Relaxed structures from a DFT study of interstitial H near the interface of SiO2 on 4H-SiC(1-100)

They can include metastable forms and reference structures, such as a clean host or a free molecule. Learned potentials proposed many of the starting structures, and made any amorphous part.

A periodic cell (C80H5O69Si112, charge +1), relaxed in r2SCAN:
266
Lattice="12.3112 0 0 0 10.0772 0 -0.1149 0.7693 25.09" pbc="T T T"
Si 7.64 5.162 0.192
Si 4.546 5.274 0.176
C 7.777 7.067 0.209
C 1.506 7.178 0.242
C 4.622 7.187 0.158
H 3.052 10.026 0.179
Si 1.496 5.287 0.315
Si 10.766 5.14 0.353
C 10.758 7.032 0.377
Si 6.113 2.688 1.141
Si 3.044 2.778 1.126
C 9.17 4.538 1.134
C 6.092 4.573 1.059
Si 3.072 7.759 1.131
Si 6.179 7.769 1.056
Si 0 2.647 1.162
Si 9.201 2.693 1.23
C 0.006 4.533 1.179
C 3.051 4.672 1.188
Si 9.229 7.755 1.201
Si 12.298 7.756 1.186
C 3.059 9.627 1.203
C 12.25 9.635 1.198
C 6.183 9.652 1.165
C 9.208 9.65 1.184
Si 1.515 0.191 2.044
Si 4.609 0.2 2.024
C 1.544 2.084 2.037
C 4.568 2.098 2.011
Si 7.681 0.186 2.092
Si 10.739 0.183 2.098
C 7.649 2.083 2.075
C 10.759 2.077 2.078
Si 3.061 5.247 2.949
Si 6.126 5.214 2.878
Si 9.196 5.209 2.918
C -0.01 7.098 2.949
C 3.069 7.135 2.924
C 6.164 7.113 2.859
Si -0.013 5.198 2.95
C 9.222 7.105 2.954
Si 1.528 2.703 3.819
Si 4.586 2.706 3.801
Si 7.666 2.703 3.833
Si 10.757 2.7 3.838
C 1.527 4.593 3.847
C 4.6 4.597 3.811
C 7.66 4.59 3.808
C 10.743 4.587 3.822
Si 1.528 7.744 3.825
Si 4.619 7.749 3.784
Si 7.679 7.732 3.815
Si 10.762 7.729 3.838
C 1.515 9.632 3.828
C 4.61 9.637 3.811
C 7.683 9.62 3.853
C 10.751 9.618 3.86
Si -0.017 0.181 4.724
Si 3.062 0.181 4.7
Si 6.138 0.183 4.711
Si 9.218 0.178 4.737
C -0.015 2.078 4.719
C 3.058 2.077 4.707
C 6.126 2.077 4.7
C 9.215 2.076 4.725
Si 1.519 5.223 5.617
Si 4.602 5.224 5.584
Si 7.672 5.222 5.588
Si 10.749 5.221 5.598
C 1.524 7.117 5.615
C 4.612 7.12 5.579
C 7.681 7.114 5.599
C 10.759 7.112 5.616
Si -0.023 2.703 6.488
Si 3.055 2.702 6.474
Si 6.136 2.7 6.464
Si 9.22 2.702 6.495
C -0.03 4.592 6.505
C 3.065 4.592 6.501
C 6.133 4.588 6.473
C 9.216 4.591 6.49
Si -0.02 7.739 6.503
Si 3.072 7.738 6.482
Si 6.146 7.741 6.477
Si 9.221 7.74 6.495
C -0.019 9.627 6.506
C 3.059 9.627 6.487
C 6.143 9.628 6.49
C 9.225 9.627 6.514
C 4.598 2.074 7.34
C 1.51 2.076 7.37
C 7.676 2.075 7.363
C 10.762 2.084 7.408
Si 1.518 10.258 7.377
Si 4.6 10.255 7.359
Si 7.683 10.259 7.377
Si 10.763 10.261 7.401
Si 6.136 5.221 8.236
Si 3.067 5.22 8.28
Si 9.218 5.225 8.265
Si 12.271 5.222 8.282
C -0.028 7.115 8.296
C 3.074 7.114 8.277
C 6.154 7.113 8.257
C 9.224 7.117 8.281
Si 1.498 2.694 9.131
Si 4.606 2.701 9.085
Si 7.677 2.703 9.125
C 7.667 4.59 9.109
Si 1.524 7.739 9.149
Si 4.632 7.728 9.149
C 4.606 9.612 9.136
Si 10.757 2.71 9.19
C 1.501 4.583 9.156
C 4.62 4.59 9.176
C 10.738 4.601 9.22
Si 7.687 7.744 9.159
Si 10.744 7.744 9.194
C 1.513 9.626 9.166
C 7.692 9.629 9.157
C 10.768 9.633 9.19
C 3.062 2.043 9.937
C 6.12 2.064 9.969
C 9.206 2.074 10.036
Si 3.07 10.221 10.014
Si 6.141 10.256 10.002
C -0.002 2.091 10.121
Si -0.012 10.261 10.092
Si 9.226 10.267 10.057
Si 1.493 5.234 10.91
Si 7.661 5.231 10.852
C 1.53 7.123 10.931
Si 4.67 5.219 10.977
Si 10.721 5.255 11.019
C 4.67 7.11 10.952
C 7.693 7.128 10.95
C 10.728 7.146 11.02
Si 3.059 2.705 11.619
Si 6.098 2.675 11.707
C 3.05 4.584 11.749
Si 9.216 2.681 11.805
C 9.132 4.556 11.789
Si 3.109 7.697 11.775
Si -0.008 7.756 11.822
Si 6.189 7.793 11.847
C 3.08 9.57 11.812
C 6.15 9.668 11.776
Si -0.036 2.752 11.916
C 6.218 4.545 11.871
C -0.039 4.641 11.929
Si 9.184 7.811 11.893
C -0.004 9.622 11.905
C 9.231 9.688 11.852
C 1.61 2.051 12.644
C 4.534 2.077 12.602
C 7.612 2.11 12.649
C 10.742 2.08 12.733
Si 1.577 10.204 12.714
Si 4.61 10.249 12.666
Si 7.661 10.319 12.691
Si 10.766 10.281 12.808
O 8.715 4.933 13.167
O 3.22 6.928 13.253
O 0.021 7.083 13.332
Si 3.012 5.337 13.431
Si 7.17 4.449 13.54
O 6.39 7.485 13.478
O 8.982 7.554 13.527
Si 0.073 5.484 13.61
H 10.669 2.475 13.757
O 7.299 2.83 13.898
O 2.126 2.544 14.021
Si 3.951 2.788 14.143
H 4.638 9.818 14.079
O 1.57 5.069 14.176
O 7.616 9.712 14.206
H 1.691 3.415 14.258
O 4.024 4.41 14.328
O 1.743 9.761 14.259
Si 7.664 8.081 14.359
O 10.829 9.815 14.377
O 11.398 5.075 14.81
O 6.649 5.108 14.885
O 4.251 2.069 15.514
Si 1.766 9.006 15.695
O 2.801 7.748 15.751
O 7.654 7.8 15.95
Si 11.188 9.4 15.91
O 0.243 8.515 15.965
Si 11.327 4.679 16.387
Si 6.119 5.175 16.411
O 11.024 3.089 16.455
O 5.08 6.42 16.454
O 9.959 8.658 16.611
O 11.521 0.611 16.806
Si 3.996 7.536 16.849
O 2.283 10.104 16.781
Si 4.203 2.841 16.959
O 5.475 3.802 16.984
O 2.932 3.838 17.05
O 0.454 4.926 17.132
O 10.117 5.454 17.092
O 4.628 9.038 17.109
O 7.425 5.27 17.301
Si 8.51 8.345 17.263
Si 11.69 2.027 17.487
O 0.932 2.42 17.714
Si 1.53 3.922 17.848
Si 3.589 10.146 17.76
O 4.165 1.577 17.964
Si 8.807 5.532 18.047
O 7.781 9.637 17.969
O 3.259 7.104 18.227
O 8.686 7.141 18.369
O 11.028 2.145 18.943
O 8.915 4.357 19.172
O 3.193 9.584 19.223
O 1.833 4.33 19.372
Si 8.033 10.199 19.511
Si 3.347 8 19.583
O 9.608 9.782 19.615
O 7.907 1.781 19.792
O 4.837 7.761 20.145
Si 8.576 3.239 20.34
O 11.709 8.146 20.345
Si 11.294 2.151 20.547
O 2.1 7.582 20.488
O 7.028 9.309 20.477
Si 10.687 9.363 20.744
Si 1.224 4.332 20.878
O 0.224 3.069 21.006
O 11.555 10.707 21.043
O 9.922 2.781 21.123
O 0.397 5.722 21.06
Si 0.618 7.33 21.081
Si 6.127 8.058 21.075
O 6.952 6.667 21.239
O 7.794 4.171 21.449
O 2.457 4.14 21.942
O 9.687 8.971 21.942
Si 7.815 5.641 22.17
O 9.256 6.421 22.356
O 5.501 8.331 22.532
O 0.622 7.889 22.583
Si 9.388 7.889 23.072
O 2.947 8.953 23.114
Si 2.76 4.501 23.493
Si 1.417 8.785 23.649
Si 4.484 8.922 23.617
O 7.322 5.465 23.719
O 0.782 10.3 23.688
O 4.976 10.488 23.742
O 4.111 5.412 23.756
O 7.658 0.895 23.862
O 10.507 0.867 23.892
O 1.473 5.415 23.905
O 8.01 8.239 23.906
H 10.708 5.49 24.034
O 10.664 8.127 24.05
Si 11.996 1.033 24.567
Si 6.183 1.113 24.557
Si 9.083 1.202 24.603
O 2.873 3.254 24.57
O -0.079 2.653 24.772
O 5.972 2.723 24.753
O 9.093 2.824 24.819

A periodic cell (C80H5O69Si112, charge -1), relaxed in r2SCAN:
266
Lattice="12.3112 0 0 0 10.0772 0 -0.1149 0.7693 25.09" pbc="T T T"
Si 7.629 5.17 0.188
Si 4.534 5.282 0.176
C 7.766 7.075 0.204
C 1.494 7.186 0.239
C 4.609 7.196 0.156
H 3.038 10.034 0.174
Si 1.484 5.296 0.315
Si 10.754 5.147 0.352
C 10.747 7.04 0.373
Si 6.1 2.696 1.139
Si 3.031 2.786 1.126
C 9.157 4.545 1.126
C 6.08 4.581 1.05
Si 3.06 7.767 1.135
Si 6.167 7.777 1.057
Si 9.189 2.701 1.227
Si 12.3 2.654 1.161
C -0.006 4.54 1.173
C 3.039 4.681 1.183
Si 9.218 7.763 1.2
Si 12.286 7.764 1.188
C 3.047 9.635 1.198
C 12.238 9.643 1.193
C 6.171 9.66 1.159
C 9.196 9.658 1.178
Si 1.503 0.199 2.047
Si 4.596 0.208 2.026
C 1.532 2.092 2.031
C 4.556 2.107 2.004
Si 7.668 0.194 2.092
Si 10.727 0.191 2.099
C 7.637 2.091 2.065
C 10.747 2.085 2.071
Si 6.114 5.222 2.877
Si 9.184 5.216 2.917
C 3.057 7.143 2.918
C 6.152 7.122 2.852
C 9.21 7.113 2.947
C 12.289 7.107 2.943
Si 12.286 5.205 2.952
Si 3.049 5.255 2.95
Si 1.516 2.711 3.823
Si 4.572 2.715 3.804
Si 7.653 2.71 3.83
Si 10.745 2.708 3.839
C 1.514 4.602 3.839
C 4.59 4.605 3.801
C 7.647 4.598 3.799
C 10.729 4.595 3.812
Si 7.666 7.74 3.814
Si 10.75 7.737 3.841
Si 1.516 7.753 3.831
Si 4.605 7.758 3.788
C 1.502 9.64 3.822
C 4.597 9.646 3.804
C 7.67 9.628 3.844
C 10.738 9.626 3.853
Si 3.049 0.192 4.706
Si 6.125 0.192 4.712
Si 9.205 0.186 4.737
Si 12.283 0.191 4.729
C 3.046 2.087 4.702
C 6.114 2.085 4.689
C 9.201 2.083 4.713
C 12.284 2.088 4.712
Si 1.507 5.23 5.621
Si 4.589 5.231 5.584
Si 7.659 5.229 5.589
Si 10.737 5.228 5.598
C 1.512 7.126 5.608
C 4.599 7.129 5.57
C 7.667 7.122 5.586
C 10.746 7.12 5.608
Si -0.028 2.71 6.5
Si 3.033 2.709 6.489
Si 6.121 2.708 6.465
Si 9.208 2.708 6.494
C 3.058 4.602 6.485
C 6.121 4.596 6.462
C 9.203 4.598 6.479
C 12.264 4.601 6.488
Si 6.133 7.749 6.477
Si 9.207 7.746 6.494
Si -0.031 7.751 6.509
Si 3.059 7.751 6.489
C -0.031 9.637 6.497
C 3.045 9.639 6.479
C 6.13 9.636 6.479
C 9.21 9.634 6.502
C 4.588 2.084 7.329
C 1.495 2.092 7.38
C 7.662 2.084 7.353
C 10.744 2.09 7.392
Si 1.505 10.279 7.389
Si 4.587 10.266 7.362
Si 7.669 10.267 7.376
Si 10.748 10.269 7.4
Si 6.119 5.225 8.239
C 6.145 7.118 8.242
Si 3.054 5.236 8.275
Si 9.21 5.228 8.267
Si 12.264 5.238 8.275
C 3.067 7.128 8.267
C 9.206 7.12 8.265
C 12.267 7.128 8.285
Si 4.587 2.705 9.093
Si 7.658 2.71 9.13
C 1.493 4.631 9.097
C 7.655 4.597 9.096
Si 4.623 7.737 9.146
C 4.598 9.614 9.121
C 7.676 9.635 9.145
Si 1.483 2.733 9.206
Si 10.744 2.708 9.19
C 4.606 4.599 9.17
C 10.73 4.605 9.209
Si 1.513 7.736 9.17
Si 7.673 7.75 9.154
Si 10.726 7.748 9.185
C 1.499 9.625 9.158
C 10.745 9.628 9.171
C 3.073 2.027 9.91
C 6.109 2.075 9.962
C 9.186 2.081 10.022
Si 3.06 10.23 10.013
Si 6.124 10.269 9.998
Si 9.214 10.275 10.049
C 12.249 2.065 10.099
Si -0.034 10.264 10.082
Si 7.649 5.235 10.847
H 1.499 3.376 10.907
Si 1.495 5.152 10.923
C 1.519 7.104 10.937
C 4.668 7.123 10.931
C 7.68 7.137 10.939
Si 4.659 5.232 10.995
Si 10.72 5.259 11.027
C 10.71 7.152 10.993
Si 2.929 2.749 11.596
Si 6.044 2.677 11.721
Si 9.212 2.685 11.799
C 3.088 4.634 11.782
C 9.121 4.562 11.772
Si 3.101 7.695 11.778
Si -0.02 7.757 11.806
Si 6.17 7.811 11.831
C 3.071 9.566 11.793
C 6.134 9.683 11.766
C 9.218 9.695 11.84
Si 0.016 2.76 11.922
C 6.216 4.553 11.857
Si 9.178 7.82 11.874
C -0.023 9.621 11.88
C 12.236 4.663 11.958
C 4.491 2.102 12.58
C 7.597 2.12 12.629
Si 4.578 10.297 12.649
C 1.607 2.007 12.732
C 10.735 2.088 12.716
Si 1.566 10.204 12.7
Si 7.644 10.335 12.673
Si 10.766 10.298 12.789
O 8.701 4.947 13.149
O 3.286 6.959 13.256
O 12.238 7.121 13.322
Si 7.157 4.446 13.514
Si 3.007 5.359 13.468
O 6.382 7.498 13.463
O 8.974 7.565 13.512
Si 0.08 5.521 13.617
H 10.666 2.478 13.741
O 7.316 2.838 13.889
O 2.133 2.46 14.035
Si 3.771 2.769 14.122
H 4.619 9.822 14.05
O 1.566 5.255 14.194
O 1.718 9.636 14.216
O 7.611 9.725 14.192
Si 7.654 8.096 14.331
O 3.992 4.402 14.358
O 10.828 9.821 14.368
O 11.393 5.124 14.83
O 6.642 5.12 14.859
O 4.257 2.081 15.487
Si 1.757 8.963 15.669
O 2.783 7.699 15.779
O 7.648 7.817 15.93
Si 11.188 9.409 15.893
O 0.229 8.507 15.996
Si 11.36 4.701 16.382
Si 6.128 5.148 16.383
O 11.034 3.115 16.468
O 5.095 6.397 16.483
O 9.952 8.684 16.616
O 2.289 10.082 16.736
O 11.516 0.622 16.8
Si 3.994 7.503 16.848
Si 4.227 2.829 16.914
O 5.514 3.78 16.993
O 2.982 3.846 17.102
O 0.481 4.933 17.148
O 10.166 5.474 17.136
O 4.629 9.006 17.103
O 7.461 5.256 17.246
Si 8.499 8.354 17.237
Si 11.709 2.039 17.468
O 0.95 2.419 17.722
Si 3.592 10.139 17.709
Si 1.558 3.919 17.836
O 4.186 1.557 17.931
Si 8.816 5.542 18.021
O 7.769 9.642 17.966
O 3.271 7.08 18.244
O 8.664 7.15 18.351
O 11.041 2.148 18.933
O 8.897 4.376 19.169
O 3.18 9.59 19.184
O 1.83 4.327 19.378
Si 8.023 10.208 19.498
Si 3.34 8.016 19.564
O 9.598 9.799 19.617
O 7.895 1.792 19.786
O 4.822 7.792 20.16
Si 8.567 3.252 20.323
O 11.7 8.16 20.345
Si 11.289 2.164 20.532
O 2.094 7.611 20.485
O 7.024 9.323 20.482
Si 10.679 9.378 20.739
Si 1.217 4.34 20.87
O 0.208 3.084 21.019
O 11.546 10.721 21.044
O 9.912 2.79 21.106
O 0.397 5.737 21.056
Si 0.616 7.345 21.073
Si 6.119 8.075 21.075
O 6.939 6.679 21.238
O 7.787 4.179 21.445
O 2.445 4.148 21.944
O 9.681 8.98 21.94
Si 7.806 5.651 22.163
O 9.247 6.431 22.346
O 5.501 8.343 22.54
O 0.616 7.9 22.578
Si 9.381 7.897 23.068
O 2.938 8.965 23.113
Si 2.747 4.512 23.493
Si 1.407 8.793 23.649
Si 4.475 8.931 23.619
O 7.315 5.476 23.711
O 0.77 10.308 23.684
O 4.965 10.499 23.737
O 4.098 5.424 23.752
O 7.646 0.903 23.858
O 10.495 0.874 23.888
O 1.46 5.427 23.902
O 8.003 8.245 23.9
H 10.697 5.502 24.031
O 10.657 8.132 24.045
Si 11.985 1.041 24.567
Si 6.171 1.121 24.558
Si 9.071 1.209 24.603
O 2.861 3.265 24.566
O 5.96 2.731 24.745
O -0.091 2.66 24.766
O 9.081 2.832 24.812

A periodic cell (C80H5O69Si112, charge -1), relaxed in r2SCAN:
266
Lattice="12.3112 0 0 0 10.0772 0 -0.1149 0.7693 25.09" pbc="T T T"
Si 7.629 5.171 0.19
Si 4.535 5.283 0.176
C 7.766 7.076 0.207
C 1.497 7.19 0.239
C 4.612 7.198 0.155
H 3.043 10.037 0.176
Si 1.485 5.3 0.317
Si 10.756 5.15 0.351
C 10.748 7.042 0.372
Si 6.102 2.697 1.141
Si 3.034 2.788 1.127
C 9.16 4.547 1.126
C 6.081 4.582 1.052
Si 3.063 7.769 1.135
Si 6.169 7.778 1.06
Si 9.191 2.702 1.228
Si 12.302 2.657 1.162
C -0.005 4.543 1.174
C 3.041 4.683 1.184
Si 9.22 7.764 1.202
Si 12.287 7.767 1.187
C 3.05 9.637 1.2
C 12.241 9.646 1.194
C 6.173 9.661 1.162
C 9.199 9.659 1.18
Si 1.506 0.201 2.047
Si 4.599 0.21 2.029
C 1.534 2.094 2.031
C 4.558 2.108 2.006
Si 7.671 0.196 2.095
Si 10.73 0.193 2.1
C 7.639 2.092 2.068
C 10.749 2.087 2.071
Si 6.116 5.223 2.88
Si 9.187 5.218 2.919
C 3.059 7.145 2.919
C 6.154 7.123 2.855
C 9.213 7.115 2.948
C 12.291 7.109 2.942
Si 12.288 5.207 2.952
Si 3.051 5.256 2.952
Si 1.52 2.713 3.822
Si 4.576 2.715 3.806
Si 7.655 2.711 3.834
Si 10.747 2.709 3.838
C 1.515 4.602 3.839
C 4.591 4.607 3.805
C 7.651 4.599 3.799
C 10.733 4.597 3.816
Si 7.669 7.742 3.818
Si 10.753 7.738 3.841
Si 1.519 7.754 3.83
Si 4.608 7.759 3.791
C 1.506 9.642 3.822
C 4.6 9.647 3.806
C 7.673 9.63 3.847
C 10.741 9.627 3.853
Si 3.053 0.192 4.708
Si 6.128 0.194 4.717
Si 9.208 0.187 4.74
Si 12.285 0.19 4.728
C 3.049 2.087 4.702
C 6.117 2.087 4.693
C 9.206 2.085 4.715
C 12.287 2.087 4.709
Si 1.509 5.23 5.619
Si 4.592 5.232 5.59
Si 7.663 5.23 5.589
Si 10.74 5.229 5.603
C 1.515 7.126 5.607
C 4.601 7.13 5.574
C 7.671 7.123 5.589
C 10.75 7.12 5.609
Si -0.03 2.711 6.49
Si 3.052 2.709 6.487
Si 6.121 2.708 6.474
Si 9.21 2.71 6.496
C 3.05 4.601 6.488
C 6.128 4.597 6.46
C 9.207 4.599 6.482
C 12.271 4.601 6.497
Si -0.028 7.746 6.508
Si 9.21 7.747 6.496
Si 3.061 7.75 6.491
Si 6.136 7.753 6.482
C -0.028 9.635 6.498
C 3.05 9.638 6.482
C 6.133 9.639 6.483
C 9.215 9.635 6.504
C 4.591 2.087 7.345
C 1.498 2.085 7.36
C 7.669 2.084 7.352
C 10.752 2.092 7.395
Si 1.51 10.268 7.385
Si 4.592 10.272 7.371
Si 7.673 10.268 7.381
Si 10.753 10.271 7.402
Si 6.123 5.235 8.233
C 6.15 7.125 8.244
Si 3.056 5.233 8.279
Si 9.207 5.229 8.272
Si 12.266 5.227 8.29
C -0.037 7.12 8.287
C 3.058 7.126 8.27
C 9.215 7.121 8.267
Si 1.493 2.696 9.141
Si 4.598 2.727 9.138
Si 7.665 2.704 9.131
C 4.607 4.629 9.121
C 7.655 4.598 9.105
C 4.598 9.611 9.128
C 7.687 9.628 9.146
Si 10.753 2.716 9.193
C 1.493 4.591 9.156
C 10.73 4.608 9.213
Si 1.513 7.746 9.16
Si 4.623 7.725 9.161
Si 7.68 7.75 9.156
Si 10.732 7.75 9.188
C 1.499 9.626 9.158
C 10.758 9.639 9.177
C 3.034 2.024 9.909
C 6.141 2.043 9.949
C 9.203 2.082 10.02
Si 3.06 10.225 10.018
Si 6.133 10.259 10.004
C -0.018 2.101 10.107
Si -0.021 10.275 10.089
Si 9.217 10.277 10.051
H 4.601 3.365 10.906
Si 1.478 5.241 10.934
Si 7.648 5.241 10.863
C 1.514 7.131 10.935
C 4.663 7.09 10.937
C 7.686 7.139 10.937
Si 4.641 5.145 10.99
Si 10.719 5.259 11.026
C 10.713 7.155 10.995
Si 3.121 2.724 11.604
Si 5.992 2.715 11.696
Si 9.196 2.687 11.797
C 2.993 4.617 11.786
C 9.131 4.565 11.782
Si 3.118 7.687 11.782
Si -0.029 7.771 11.812
Si 6.166 7.789 11.831
C 3.074 9.559 11.801
C 6.135 9.663 11.77
C 9.219 9.7 11.841
Si -0.003 2.755 11.928
C 6.242 4.587 11.902
C -0.052 4.654 11.937
Si 9.175 7.824 11.874
C -0.02 9.633 11.887
C 1.626 2.06 12.629
C 7.58 2.126 12.617
C 4.52 2.034 12.684
C 10.734 2.094 12.713
Si 1.575 10.24 12.684
Si 4.591 10.247 12.686
Si 7.636 10.343 12.671
Si 10.759 10.302 12.789
O 8.739 4.929 13.17
O 3.269 6.936 13.254
O 12.23 7.112 13.318
Si 7.181 4.447 13.529
Si 2.97 5.342 13.477
O 6.387 7.484 13.466
O 8.978 7.566 13.511
Si 0.075 5.514 13.621
H 10.664 2.487 13.737
O 2.091 2.535 13.948
O 7.321 2.834 13.887
Si 3.733 2.762 14.147
H 4.625 9.702 14.062
O 1.544 5.269 14.238
O 1.716 9.739 14.228
O 7.609 9.723 14.191
Si 7.654 8.094 14.328
O 3.979 4.397 14.357
O 10.815 9.837 14.369
O 11.364 5.103 14.808
O 6.681 5.117 14.887
O 4.126 2.072 15.536
Si 1.754 9.016 15.663
O 2.787 7.758 15.752
O 7.651 7.814 15.93
Si 11.183 9.42 15.891
O 0.232 8.53 15.969
Si 11.311 4.696 16.366
Si 6.098 5.163 16.383
O 11.001 3.107 16.466
O 5.07 6.421 16.451
O 9.956 8.682 16.614
O 11.508 0.624 16.81
Si 3.984 7.54 16.831
O 2.266 10.106 16.768
Si 4.169 2.854 16.943
O 5.47 3.787 16.962
O 2.946 3.899 17.133
O 10.092 5.461 17.085
O 4.616 9.041 17.114
O 0.419 4.949 17.152
Si 8.501 8.357 17.234
O 7.379 5.284 17.322
Si 11.69 2.046 17.471
O 0.928 2.443 17.715
Si 3.573 10.165 17.735
Si 1.51 3.953 17.844
O 4.148 1.591 17.974
Si 8.778 5.546 18.024
O 7.769 9.646 17.958
O 3.253 7.105 18.22
O 8.67 7.159 18.355
O 11.032 2.156 18.94
O 8.896 4.377 19.168
O 3.17 9.596 19.206
O 1.775 4.356 19.387
Si 8.012 10.211 19.491
Si 3.326 8.016 19.559
O 9.588 9.804 19.619
O 7.883 1.795 19.78
O 4.808 7.779 20.154
Si 8.555 3.254 20.321
O 11.688 8.163 20.349
Si 11.275 2.166 20.541
O 2.079 7.594 20.474
O 7.009 9.322 20.468
Si 10.667 9.382 20.741
Si 1.188 4.349 20.888
O 11.535 0.645 21.049
O 0.189 3.087 21.039
O 9.895 2.788 21.111
O 0.368 5.744 21.088
Si 0.603 7.35 21.077
Si 6.106 8.073 21.065
O 6.933 6.681 21.235
O 7.775 4.183 21.442
O 2.432 4.154 21.945
O 9.668 8.984 21.941
Si 7.798 5.654 22.161
O 9.239 6.433 22.345
O 5.495 8.346 22.532
O 0.615 7.917 22.577
Si 9.373 7.899 23.068
O 2.94 8.969 23.113
Si 2.744 4.516 23.493
Si 4.477 8.933 23.618
O 7.31 5.479 23.712
Si 1.41 8.801 23.651
O 0.776 10.317 23.688
O 4.969 10.5 23.739
O 4.096 5.426 23.751
O 7.649 0.904 23.86
O 10.498 0.877 23.89
O 1.46 5.433 23.905
O 7.997 8.247 23.902
H 10.699 5.505 24.03
O 10.651 8.134 24.043
Si 11.987 1.046 24.569
Si 6.174 1.122 24.56
Si 9.074 1.211 24.604
O 2.86 3.268 24.566
O 5.963 2.732 24.748
O -0.089 2.665 24.767
O 9.083 2.834 24.813
